Relaxed surfaces of Nb5PS4 (P-6m2)

Miller indices refer to the conventional cell with roughly a = 3.3 Å, c = 16.4 Å. A slab's termination, or an adsorbate's site, needn't be the most stable one. Unless it was free, the lattice is the bulk crystal's, which may come from another functional.

A (0001) slab (10 Nb, 2 P and 8 S atoms), relaxed in r2SCAN with the first 10 atoms held:
20
Lattice="3.3131 0 0 0 5.7385 0 0 0 31.2948" pbc="T T F"
Nb 0 0 12.334
Nb 1.657 2.869 12.334
S 0 1.913 14
S 1.657 4.782 14
Nb 0 0 15.653
Nb 1.657 2.869 15.653
P 0 1.913 17.3
P 1.657 4.782 17.3
Nb 0 0 18.947
Nb 1.657 2.869 18.947
S 1.657 4.778 7.522
Nb 1.657 2.88 9.116
Nb 0 5.728 9.087
S 0 1.926 10.621
S 1.657 4.775 10.691
S 0 1.906 20.621
S 1.657 4.796 20.68
Nb 0 0.007 22.216
Nb 1.657 2.868 22.242
S 0 1.906 23.802

A (0001) slab (5 Nb, 1 P and 4 S atoms), relaxed in r2SCAN with the first 4 atoms held:
10
Lattice="3.3131 0 0 -1.6566 2.8692 0 0 0 29.642" pbc="T T F"
S 0 1.913 12.347
Nb 0 0 14
P 0 1.913 15.647
Nb 0 0 17.295
Nb 0 0 7.52
S 0 1.913 8.992
Nb 0 0 10.689
S 0 1.913 18.963
Nb 0 0 20.616
S 0 1.913 22.177

A (10-10) slab (20 Nb, 4 P and 16 S atoms), relaxed in r2SCAN with the first 20 atoms held:
40
Lattice="3.3131 0 0 0 16.5148 0 0 0 24.3441" pbc="T T F"
Nb 1.657 1.647 10.259
Nb 1.657 4.966 10.259
Nb 1.657 8.257 10.259
Nb 1.657 11.548 10.259
Nb 1.657 14.868 10.259
P 0 0 11.216
S 0 3.3 11.216
S 0 6.605 11.216
S 0 9.91 11.216
S 0 13.214 11.216
Nb 0 1.647 13.128
Nb 0 4.966 13.128
Nb 0 8.257 13.128
Nb 0 11.548 13.128
Nb 0 14.868 13.128
P 1.657 0 14.085
S 1.657 3.3 14.085
S 1.657 6.605 14.085
S 1.657 9.91 14.085
S 1.657 13.214 14.085
Nb 0 1.663 7.557
Nb 0 14.852 7.557
Nb 0 4.955 7.666
Nb 0 8.257 7.684
Nb 0 11.56 7.666
P 1.657 0 8.338
S 1.657 3.284 8.332
S 1.657 6.599 8.304
S 1.657 9.916 8.304
S 1.657 13.231 8.332
Nb 1.657 4.972 15.925
Nb 1.657 8.257 15.912
Nb 1.657 11.542 15.925
Nb 1.657 1.634 15.958
Nb 1.657 14.881 15.958
P 0 0 16.965
S 0 3.343 17.01
S 0 6.609 17.011
S 0 9.905 17.011
S 0 13.172 17.01

A (10-11) slab (20 Nb, 4 P and 16 S atoms), relaxed in r2SCAN with the first 14 atoms held:
40
Lattice="3.3131 0 0 1.6566 16.7622 0 0 0 26.1798" pbc="T T F"
Nb 1.657 10.887 11.344
S 3.313 5.852 11.44
Nb 1.657 14.157 11.912
S 3.313 9.109 12.005
Nb 3.313 0.641 12.476
S 3.313 12.364 12.571
Nb 3.313 3.911 13.044
P 3.313 15.616 13.136
Nb 3.313 7.153 13.607
S 1.657 2.106 13.701
Nb 3.313 10.396 14.17
S 1.657 5.361 14.267
Nb 3.313 13.666 14.739
S 1.657 8.618 14.832
Nb 3.313 4.775 7.714
S 1.657 2.953 7.996
Nb 3.313 8.076 8.212
S 1.657 6.339 8.529
Nb 3.313 11.351 8.788
S 1.657 9.617 9.113
Nb 3.313 14.618 9.266
S 1.657 12.878 9.729
Nb 1.657 1.137 9.761
Nb 1.657 4.408 10.134
P 1.657 16.132 10.284
Nb 1.657 7.653 10.715
S 3.313 2.592 10.881
Nb 1.657 0.172 15.31
S 1.657 11.875 15.38
Nb 1.657 3.458 15.823
P 1.657 15.125 15.915
Nb 1.657 6.677 16.353
S 3.313 1.638 16.636
Nb 1.657 9.915 16.915
S 3.313 4.883 17.178
Nb 1.657 13.185 17.515
S 3.313 8.111 17.709
Nb 1.657 16.312 18.006
S 3.313 11.336 18.263
P 3.313 14.692 18.7

A (10-13) slab (25 Nb, 5 P and 20 S atoms), relaxed in r2SCAN with the first 18 atoms held:
50
Lattice="3.3131 0 0 1.6566 18.6234 0 0 0 27.0752" pbc="T T F"
P 3.313 12.877 11.544
Nb 1.657 14.779 11.457
Nb 1.657 3.344 11.968
S 3.313 1.436 12.052
Nb 3.313 10.532 12.479
S 1.657 8.624 12.563
Nb 1.657 17.723 12.991
S 3.313 15.803 13.069
Nb 1.657 6.262 13.489
S 3.313 4.368 13.58
Nb 3.313 13.453 14.001
P 1.657 11.551 14.088
Nb 3.313 2.018 14.512
S 1.657 0.11 14.596
Nb 1.657 9.206 15.023
S 3.313 7.298 15.107
Nb 3.313 16.397 15.535
S 1.657 14.477 15.614
S 1.657 11.109 7.442
Nb 3.313 12.957 7.627
S 3.313 18.347 7.877
Nb 3.313 1.541 8.238
S 3.313 6.965 8.422
Nb 1.657 8.815 8.621
P 1.657 14.238 8.931
Nb 3.313 16.077 9.027
S 1.657 2.85 9.45
Nb 3.313 4.641 9.572
Nb 1.657 11.876 9.892
S 3.313 9.941 10.036
Nb 1.657 0.472 10.355
S 1.657 17.111 10.523
Nb 3.313 7.609 10.908
S 1.657 5.699 11.045
S 1.657 3.025 16.107
Nb 3.313 4.945 16.051
P 3.313 10.242 16.593
Nb 1.657 12.154 16.552
Nb 1.657 0.693 17.078
S 1.657 17.434 17.065
Nb 3.313 7.944 17.57
S 1.657 5.941 17.775
Nb 1.657 15.135 18.041
S 3.313 13.163 18.271
Nb 1.657 3.558 18.399
S 3.313 1.784 18.942
Nb 3.313 10.762 18.934
P 1.657 9.003 19.166
Nb 1.657 17.992 19.343
S 3.313 16.141 19.754
